Relaxed surfaces of Na3Si10Y8 (Pmmn)

Miller indices refer to the conventional cell with roughly a = 4.3 Å, b = 3.8 Å, c = 57.3 Å. A slab's termination, or an adsorbate's site, needn't be the most stable one. Unless it was free, the lattice is the bulk crystal's, which may come from another functional.

A (111) slab (24 Na, 80 Si and 64 Y atoms), relaxed in r2SCAN:
168
Lattice="5.7861 0 0 2.5371 57.5091 0 0 0 26.6659" pbc="T T F"
Na 1.192 6.703 6.287
Si 3.245 4.783 7.213
Na 6.197 33.246 7.356
Na 3.242 30.799 7.67
Si 2.155 9.15 7.918
Si 3.273 33.755 7.851
Y 5.043 9.859 8.077
Y 2.166 12.097 8.137
Si 5.093 12.814 8.127
Si 2.176 19.562 8.442
Si 6.332 40.068 8.377
Y 5.015 20.254 8.479
Si 4.926 23.102 8.54
Y 3.407 40.788 8.46
Si 3.443 43.748 8.548
Y 2.04 22.552 8.561
Y 6.302 43.031 8.556
Si 6.299 50.499 8.856
Y 3.35 51.172 8.865
Y 0.802 4.434 9.049
Y 6.147 53.499 8.95
Si 3.243 53.995 8.954
Si 3.664 3.791 9.201
Y 3.702 6.807 9.208
Si 0.799 7.536 9.223
Si 3.671 14.256 9.487
Si 1.971 34.799 9.506
Y 4.846 35.437 9.577
Si 4.913 38.514 9.605
Y 0.768 14.974 9.652
Si 6.548 18.018 9.665
Y 2.029 37.781 9.678
Y 3.646 17.285 9.759
Si 3.606 24.613 9.862
Si 2.017 45.206 9.896
Na 6.485 25.528 9.951
Na 3.605 27.709 9.995
Y 4.895 45.927 10.066
Si 4.886 48.96 10.087
Y 7.771 48.232 10.187
Si 7.733 55.539 10.248
Na 5.165 1.169 10.334
Na 4.799 56.636 10.283
Si 2.231 2.28 10.393
Na 6.413 30.261 10.359
Na 3.54 32.383 10.737
Si 5.292 8.984 10.821
Y 2.39 9.671 10.821
Si 6.438 33.29 10.824
Y 5.283 11.946 10.946
Si 2.4 12.642 10.982
Si 3.639 39.948 11.233
Si 5.291 19.487 11.285
Y 2.381 20.18 11.321
Y 6.516 40.645 11.263
Y 5.268 22.541 11.381
Si 2.39 23.15 11.41
Y 3.624 42.908 11.365
Si 6.531 43.607 11.398
Si 3.629 50.432 11.698
Y 6.506 51.129 11.726
Y 3.592 53.506 11.795
Si 6.501 54.115 11.804
Si 1.095 3.676 11.977
Y 3.98 4.23 11.985
Y 1.111 6.657 12.086
Si 4.015 7.295 12.134
Si 1.109 14.17 12.427
Y 4.007 14.85 12.433
Si 5.206 34.66 12.383
Y 2.327 35.261 12.401
Y 1.111 17.154 12.538
Y 5.236 37.63 12.491
Si 2.348 38.28 12.536
Si 4 17.836 12.592
Si 5.24 45.129 12.843
Y 2.357 45.812 12.843
Si 1.124 24.538 12.918
Na 4.008 25.469 12.935
Y 5.24 48.109 12.953
Si 2.336 48.808 13.022
Na 6.891 27.652 13.168
Si 5.233 55.496 13.301
Na 8.141 56.544 13.302
Na 2.72 1.108 13.364
Si 5.627 2.157 13.365
Na 3.969 30.001 13.498
Si 2.738 8.845 13.644
Y 5.62 9.543 13.713
Na 6.852 32.183 13.731
Si 3.95 33.115 13.748
Y 2.717 11.84 13.823
Si 5.62 12.523 13.823
Si 2.727 19.373 14.13
Si 6.86 39.817 14.074
Y 3.963 40.498 14.128
Y 5.625 20.023 14.175
Y 6.854 42.802 14.233
Si 3.965 43.482 14.239
Y 2.747 22.392 14.264
Si 5.654 22.992 14.283
Si 6.845 50.357 14.532
Y 3.963 50.995 14.58
Y 6.88 53.422 14.681
Si 3.979 53.977 14.689
Si 4.359 3.537 14.862
Y 1.482 4.147 14.871
Y 4.354 6.524 14.94
Si 1.445 7.22 14.968
Si 4.329 14.045 15.268
Y 1.45 14.744 15.301
Si 2.684 34.502 15.256
Y 5.592 35.111 15.285
Y 2.693 37.473 15.345
Y 4.345 17.008 15.403
Si 1.436 17.704 15.433
Si 5.57 38.165 15.381
Si 2.674 45.011 15.683
Y 5.577 45.706 15.72
Si 4.422 24.363 15.842
Y 2.684 47.982 15.845
Si 5.568 48.669 15.845
Na 1.534 25.27 15.929
Na 4.447 27.392 16.307
Si 2.843 55.373 16.273
Na 5.695 56.483 16.332
Na 0.275 1.017 16.383
Si 3.127 2.114 16.418
Y 3.089 9.42 16.479
Si 5.974 8.692 16.579
Y 5.965 11.726 16.6
Na 1.469 29.943 16.671
Na 4.375 32.124 16.715
Si 3.057 12.447 16.77
Si 1.468 33.039 16.804
Y 7.214 40.367 16.907
Y 3.045 19.871 16.987
Si 4.312 39.634 17.001
Y 4.306 42.679 17.014
Si 5.947 19.138 17.061
Y 6.015 22.215 17.089
Si 3.103 22.854 17.16
Si 7.19 43.396 17.179
Si 4.276 50.116 17.443
Y 7.158 50.846 17.458
Si 7.197 53.861 17.465
Y 4.272 53.218 17.617
Si 1.832 3.657 17.712
Y 4.714 4.154 17.716
Y 1.724 6.481 17.801
Si 4.561 7.154 17.81
Si 1.631 13.905 18.118
Y 4.558 14.621 18.11
Si 5.934 34.551 18.126
Y 3.034 35.1 18.105
Y 1.667 16.864 18.206
Y 5.845 37.399 18.187
Si 2.899 38.09 18.224
Si 4.528 17.585 18.289
Si 5.767 44.839 18.538
Y 2.908 45.556 18.529
Y 5.817 47.793 18.589
Si 2.919 48.503 18.748
Si 1.801 23.898 18.815
Na 1.833 26.853 18.996
Na 4.664 24.406 19.31
Si 7.616 52.87 19.453
Na 3.882 50.95 20.379

A (110) slab (24 Na, 80 Si and 64 Y atoms), relaxed in r2SCAN with the first 116 atoms held:
168
Lattice="5.7861 0 0 0 57.4374 0 0 0 31.0909" pbc="T T F"
Si 1.803 3.566 11.957
Y 4.696 4.147 11.957
Y 1.803 6.529 11.957
Si 4.696 7.198 11.957
Si 1.803 14.07 11.957
Y 4.696 14.75 11.957
Y 1.803 17.068 11.957
Si 4.696 17.746 11.957
Si 1.803 39.692 11.957
Y 4.696 40.37 11.957
Y 1.803 42.688 11.957
Si 4.696 43.367 11.957
Si 1.803 50.24 11.957
Y 4.696 50.908 11.957
Y 1.803 53.291 11.957
Si 4.696 53.871 11.957
Na 3.427 1.042 13.392
Si 0.534 2.105 13.392
Si 3.427 8.797 13.392
Y 0.534 9.477 13.392
Y 3.427 11.794 13.392
Si 0.534 12.475 13.392
Si 3.427 19.345 13.392
Y 0.534 20.019 13.392
Y 3.427 22.382 13.392
Si 0.534 22.978 13.392
Si 3.427 34.459 13.392
Y 0.534 35.055 13.392
Y 3.427 37.418 13.392
Si 0.534 38.093 13.392
Si 3.427 44.963 13.392
Y 0.534 45.643 13.392
Y 3.427 47.96 13.392
Si 0.534 48.64 13.392
Si 3.427 55.333 13.392
Na 0.534 56.395 13.392
Si 5.052 3.566 14.828
Y 2.159 4.147 14.828
Y 5.052 6.529 14.828
Si 2.159 7.198 14.828
Si 5.052 14.07 14.828
Y 2.159 14.75 14.828
Y 5.052 17.068 14.828
Si 2.159 17.746 14.828
Si 5.052 24.453 14.828
Na 2.159 25.379 14.828
Na 5.052 27.545 14.828
Na 2.159 29.892 14.828
Na 5.052 32.058 14.828
Si 2.159 32.985 14.828
Si 5.052 39.692 14.828
Y 2.159 40.37 14.828
Y 5.052 42.688 14.828
Si 2.159 43.367 14.828
Si 5.052 50.24 14.828
Y 2.159 50.908 14.828
Y 5.052 53.291 14.828
Si 2.159 53.871 14.828
Na 0.89 1.042 16.263
Si 3.783 2.105 16.263
Si 0.89 8.797 16.263
Y 3.783 9.477 16.263
Y 0.89 11.794 16.263
Si 3.783 12.475 16.263
Si 0.89 19.345 16.263
Y 3.783 20.019 16.263
Y 0.89 22.382 16.263
Si 3.783 22.978 16.263
Si 0.89 34.459 16.263
Y 3.783 35.055 16.263
Y 0.89 37.418 16.263
Si 3.783 38.093 16.263
Si 0.89 44.963 16.263
Y 3.783 45.643 16.263
Y 0.89 47.96 16.263
Si 3.783 48.64 16.263
Si 0.89 55.333 16.263
Na 3.783 56.395 16.263
Si 2.514 3.566 17.699
Y 5.408 4.147 17.699
Y 2.514 6.529 17.699
Si 5.408 7.198 17.699
Si 2.514 14.07 17.699
Y 5.408 14.75 17.699
Y 2.514 17.068 17.699
Si 5.408 17.746 17.699
Si 2.514 24.453 17.699
Na 5.408 25.379 17.699
Na 2.514 27.545 17.699
Na 5.408 29.892 17.699
Na 2.514 32.058 17.699
Si 5.408 32.985 17.699
Si 2.514 39.692 17.699
Y 5.408 40.37 17.699
Y 2.514 42.688 17.699
Si 5.408 43.367 17.699
Si 2.514 50.24 17.699
Y 5.408 50.908 17.699
Y 2.514 53.291 17.699
Si 5.408 53.871 17.699
Si 4.139 8.797 19.134
Y 1.246 9.477 19.134
Y 4.139 11.794 19.134
Si 1.246 12.475 19.134
Si 4.139 19.345 19.134
Y 1.246 20.019 19.134
Y 4.139 22.382 19.134
Si 1.246 22.978 19.134
Si 4.139 34.459 19.134
Y 1.246 35.055 19.134
Y 4.139 37.418 19.134
Si 1.246 38.093 19.134
Si 4.139 44.963 19.134
Y 1.246 45.643 19.134
Y 4.139 47.96 19.134
Si 1.246 48.64 19.134
Na 2.841 1.109 7.506
Na 5.734 56.329 7.506
Si 5.73 2.279 7.67
Si 2.837 55.159 7.67
Si 4.407 3.56 9.068
Y 1.502 4.236 9.085
Y 4.497 6.595 9.136
Si 1.629 7.303 9.128
Si 4.522 50.134 9.128
Y 1.604 50.843 9.136
Y 4.395 53.201 9.085
Si 1.514 53.877 9.068
Si 0.21 8.792 10.437
Si 3.103 48.645 10.437
Na 0.123 1.031 10.484
Si 3.02 2.132 10.452
Si 0.127 55.306 10.452
Na 3.016 56.406 10.484
Y 3.097 9.535 10.591
Y 0.298 11.833 10.591
Si 3.202 12.556 10.559
Si 0.309 44.881 10.559
Y 3.191 45.605 10.591
Y 0.204 47.902 10.591
Si 5.632 13.983 20.532
Y 2.75 14.706 20.501
Y 5.74 17.003 20.494
Y 2.847 40.435 20.494
Y 5.643 42.732 20.501
Si 2.739 43.454 20.532
Si 2.839 17.739 20.645
Si 5.732 39.699 20.645
Si 5.782 24.384 20.659
Na 2.903 25.311 20.673
Na 0.01 32.126 20.673
Si 2.889 33.053 20.659
Na 0.049 27.476 20.959
Na 2.943 29.962 20.959
Si 1.424 19.213 21.962
Y 4.339 19.921 21.967
Y 1.577 22.251 21.982
Si 4.451 22.905 22.018
Si 1.558 34.533 22.018
Y 4.47 35.186 21.982
Y 1.446 37.517 21.967
Si 4.317 38.224 21.962
Si 3.156 24.074 23.573
Si 0.263 33.364 23.573
Na 3.217 27.135 23.737
Na 0.324 30.302 23.737
Na 0.243 24.766 23.921
Na 3.136 32.671 23.921

A (105) slab (18 Na, 60 Si and 48 Y atoms), relaxed in r2SCAN with the first 48 atoms held:
126
Lattice="3.8314 0 0 0 61.3925 0 0 0 27.5287" pbc="T T F"
Y 0.958 11.886 11.598
Na 2.874 30.376 11.571
Y 2.874 36.156 11.706
Y 0.958 17.581 11.766
Na 0.958 23.361 11.901
Y 2.874 41.851 11.874
Y 2.874 47.55 12.04
Y 2.874 53.303 12.186
Na 2.874 58.923 12.382
Y 2.874 3.429 12.473
Y 2.874 9.12 12.642
Y 2.874 14.82 12.808
Si 2.874 33.388 12.751
Si 2.874 39.049 12.932
Y 2.874 20.558 12.959
Si 2.874 44.746 13.099
Na 2.874 26.154 13.164
Si 0.958 32.008 13.272
Si 2.874 50.448 13.264
Si 2.874 0.657 13.519
Si 0.958 37.553 13.497
Si 2.874 55.979 13.493
Si 2.874 6.317 13.7
Si 0.958 43.253 13.662
Si 0.958 48.951 13.828
Si 2.874 12.015 13.867
Si 2.874 17.716 14.032
Si 0.958 54.611 14.01
Si 0.958 60.682 14.035
Si 0.958 4.82 14.265
Si 2.874 23.26 14.257
Si 0.958 10.523 14.43
Na 0.958 29.114 14.364
Si 0.958 16.22 14.597
Y 0.958 34.711 14.569
Y 0.958 40.448 14.721
Si 0.958 21.881 14.777
Y 0.958 46.148 14.887
Y 0.958 51.839 15.056
Na 0.958 57.738 15.147
Y 0.958 1.966 15.342
Y 0.958 7.718 15.488
Na 2.874 31.907 15.627
Y 0.958 13.417 15.655
Y 0.958 19.112 15.822
Y 2.874 37.687 15.763
Y 2.874 43.383 15.93
Na 0.958 24.893 15.958
Na 0.958 21.576 7.655
Y 2.874 34.806 7.806
Y 2.874 40.382 8.032
Y 2.874 46.03 8.202
Y 2.874 51.65 8.333
Na 2.874 57.338 8.442
Y 2.874 2.046 8.562
Si 2.874 31.963 8.687
Y 2.874 7.612 8.794
Si 2.874 37.505 8.825
Y 2.874 13.272 8.969
Y 2.874 18.863 9.026
Si 0.958 30.658 9.014
Si 2.874 43.159 8.985
Na 2.874 24.543 9.219
Si 2.874 48.807 9.151
Si 2.874 54.361 9.249
Si 2.874 60.558 9.381
Si 0.958 36.093 9.492
Si 2.874 4.735 9.595
Na 0.958 27.734 9.623
Si 2.874 10.395 9.736
Si 0.958 41.753 9.657
Si 0.958 47.415 9.823
Si 0.958 59.241 9.779
Si 2.874 16.042 9.929
Si 0.958 53.038 9.946
Si 2.874 21.622 10.054
Si 0.958 3.313 10.269
Si 0.958 8.993 10.418
Y 0.958 33.278 10.533
Si 0.958 14.653 10.591
Si 0.958 20.251 10.69
Y 0.958 38.976 10.69
Y 0.958 44.652 10.857
Y 0.958 50.318 11.026
Na 0.958 56.135 11.039
Y 0.958 0.47 11.279
Y 0.958 6.225 11.454
Y 2.874 49.044 16.075
Y 2.874 54.798 16.249
Y 2.874 4.95 16.502
Na 2.874 60.526 16.49
Y 2.874 10.616 16.672
Y 2.874 16.292 16.838
Si 2.874 35.017 16.839
Si 2.874 40.615 16.938
Y 2.874 21.99 16.995
Si 2.874 46.275 17.11
Si 2.874 51.956 17.26
Si 0.958 33.646 17.475
Si 2.874 2.23 17.582
Si 0.958 39.227 17.6
Si 2.874 7.854 17.706
Si 0.958 44.873 17.792
Si 2.874 57.419 17.75
Si 2.874 13.515 17.871
Na 2.874 27.534 17.905
Si 0.958 50.533 17.934
Si 2.874 19.176 18.036
Si 0.958 56.103 18.147
Si 0.958 0.907 18.279
Na 0.958 30.725 18.31
Si 0.958 6.461 18.378
Si 0.958 12.109 18.544
Si 2.874 24.611 18.515
Y 0.958 36.405 18.502
Y 0.958 41.996 18.559
Si 0.958 17.763 18.704
Y 0.958 47.656 18.735
Si 0.958 23.305 18.842
Y 0.958 53.222 18.967
Na 0.958 59.323 19.086
Y 0.958 3.618 19.196
Y 0.958 9.238 19.327
Y 0.958 14.886 19.496
Y 0.958 20.462 19.723
Na 2.874 33.692 19.874
